Relaxed point defects in CoB (Pnma)

Each is one defect in a periodic cell, named by the atoms that it adds and removes. Nearby atoms may have rearranged, and its site needn't be the most stable one. Unless it was free, the lattice is the bulk crystal's, which may come from another functional.

Zn in place of one Co atom (B48Co47Zn), relaxed in r2SCAN:
96
Lattice="-5.1139 0 7.7629 5.1139 0 7.7629 5.1139 9.1335 0" pbc="T T T"
Co 3.457 6.84 1.453
B 4.869 8.322 1.516
Co 1.628 2.238 2.397
Co 1.647 5.319 2.435
B 5.284 6.837 2.436
B 0.105 0.761 2.521
Co -0.926 2.3 3.414
B 2.72 3.808 3.393
Co 4.205 5.324 3.393
B 2.713 6.843 3.406
Co 4.188 8.356 3.414
Co 0.908 0.761 4.386
B 2.381 2.284 4.359
Co 0.91 3.802 4.372
B 2.389 5.327 4.371
Co 6.024 6.854 4.372
B 2.379 8.371 4.373
B 7.495 8.372 4.359
Co -1.624 0.761 5.328
Co 3.423 0.761 5.312
B -0.152 2.292 5.341
Co 3.463 3.8 5.328
B -0.167 5.336 5.34
B 4.947 5.319 5.34
Co 3.472 6.848 5.335
B 4.962 8.364 5.341
B 0.184 0.761 6.316
Co 1.657 2.29 6.322
B 0.178 3.818 6.309
B 5.282 3.793 6.311
Co 1.649 5.337 6.317
Co 6.763 5.319 6.317
B 5.292 6.838 6.309
B 0.168 6.862 6.311
Co 1.644 8.409 6.32
Co 6.771 8.365 6.322
B -2.279 0.761 7.243
B 2.715 0.761 7.283
Co -0.867 2.299 7.267
Co 4.21 2.264 7.278
B -2.38 3.812 7.266
B 2.721 3.81 7.279
Co -0.902 5.339 7.272
Co 4.212 5.316 7.272
B 2.734 6.844 7.266
B 7.835 6.845 7.279
Co 4.247 8.357 7.267
Co 9.324 8.391 7.278
Zn -4.256 0.761 8.203
B -2.637 2.317 8.235
B 2.388 5.335 8.245
B 7.502 5.321 8.245
B 2.477 8.339 8.235
Co 0.915 0.761 8.259
B 2.388 2.288 8.252
Co 0.913 3.817 8.26
Co 6.032 3.772 8.257
Co 6.027 6.838 8.26
Co 0.918 6.884 8.257
B 7.502 8.368 8.252
Co -1.647 0.761 9.192
Co 3.473 0.761 9.231
B -0.152 2.291 9.22
Co -1.647 3.815 9.215
Co 3.457 3.816 9.216
B -0.162 5.333 9.218
B 4.952 5.322 9.218
Co 3.467 6.841 9.215
B 4.962 8.365 9.22
B 4.869 2.333 9.279
B 0.177 0.761 10.183
Co 1.652 2.288 10.197
B 0.169 3.81 10.19
B 5.284 3.819 10.199
Co 1.647 5.336 10.198
B 5.283 6.846 10.19
Co 1.628 8.418 10.159
Co 6.766 8.368 10.197
B -2.394 0.761 11.145
Co -0.924 2.28 11.139
Co 4.19 8.375 11.139
B 2.719 0.761 11.17
B 2.713 3.813 11.169
Co 4.205 5.332 11.156
B 2.72 6.848 11.156
Co 0.904 0.761 12.107
B 2.379 2.284 12.136
Co 0.902 3.801 12.14
B 2.389 5.329 12.133
Co 6.016 6.854 12.14
B -0.18 2.293 13.079
Co 3.472 3.808 13.098
Co 3.463 6.856 13.091
B 4.934 8.363 13.079
B 0.11 0.761 13.948
Co 1.644 2.246 14.083

Zn in place of one B atom (B47Co48Zn), relaxed in r2SCAN:
96
Lattice="-5.1139 0 7.7629 5.1139 0 7.7629 5.1139 9.1335 0" pbc="T T T"
Co 3.458 6.831 1.435
B 4.944 8.276 1.381
Co 1.742 2.407 2.424
Co 1.649 5.316 2.435
B 5.287 6.837 2.421
Zn 0.207 0.761 2.542
B 2.752 3.826 3.409
Co 4.211 5.337 3.388
B 2.692 6.826 3.398
Co 4.127 8.231 3.436
B 2.41 2.294 4.379
Co 0.917 3.808 4.387
B 2.388 5.324 4.375
Co 6.031 6.848 4.387
B 2.363 8.363 4.374
B 7.524 8.361 4.379
Co 0.987 0.761 4.568
Co -1.605 0.761 5.309
Co 3.456 0.761 5.32
Co 3.473 3.812 5.327
B -0.168 5.324 5.338
B 4.946 5.331 5.338
B -0.172 2.307 5.354
Co 3.451 6.821 5.354
B 4.942 8.349 5.354
Co 1.652 2.318 6.343
B 0.16 3.815 6.315
B 5.281 3.809 6.301
Co 1.645 5.32 6.316
Co 6.759 5.336 6.316
B 0.168 6.847 6.301
B 5.274 6.841 6.315
Co 6.766 8.338 6.343
Co 1.654 8.358 6.294
B 0.167 0.761 6.367
B -2.381 0.761 7.258
B 2.7 0.761 7.251
Co -0.914 2.284 7.273
Co 4.199 2.294 7.257
B -2.39 3.813 7.273
B 2.721 3.812 7.278
Co -0.905 5.335 7.265
Co 4.208 5.321 7.265
B 2.724 6.843 7.273
B 7.835 6.844 7.278
Co 4.2 8.372 7.273
Co 9.313 8.362 7.257
Co -4.178 0.761 8.145
B -2.73 2.29 8.233
B 2.383 2.291 8.249
Co 6.021 3.832 8.231
B 2.393 5.327 8.242
B 7.507 5.329 8.242
Co 0.907 6.824 8.231
B 2.384 8.366 8.233
B 7.497 8.364 8.249
Co 0.89 0.761 8.264
Co 0.906 3.814 8.267
Co 6.02 6.842 8.267
B 4.944 2.379 9.144
Co -1.669 0.761 9.204
Co 3.358 0.761 9.152
B -0.168 2.283 9.219
Co -1.622 3.826 9.193
Co 3.458 3.825 9.198
B -0.163 5.322 9.215
B 4.95 5.334 9.215
Co 3.492 6.83 9.193
B 4.946 8.372 9.219
B 0.156 0.761 10.192
Co 1.642 2.286 10.206
B 0.17 3.808 10.193
B 5.287 3.818 10.184
Co 1.649 5.34 10.198
B 5.284 6.848 10.193
Co 1.742 8.248 10.187
Co 6.756 8.37 10.206
B -2.438 0.761 11.13
B 2.769 0.761 11.145
Co -0.9 2.282 11.144
Co 4.214 8.374 11.144
Co 4.127 2.425 11.199
B 2.692 3.83 11.161
Co 4.211 5.319 11.151
B 2.752 6.83 11.172
Co 0.925 0.761 12.13
B 2.363 2.292 12.137
Co 0.895 3.813 12.137
B 2.388 5.331 12.138
Co 6.009 6.842 12.137
B -0.167 2.283 13.091
Co 3.451 3.835 13.117
Co 3.473 6.843 13.09
B 4.946 8.372 13.091
B 0.159 0.761 14.049
Co 1.654 2.297 14.057
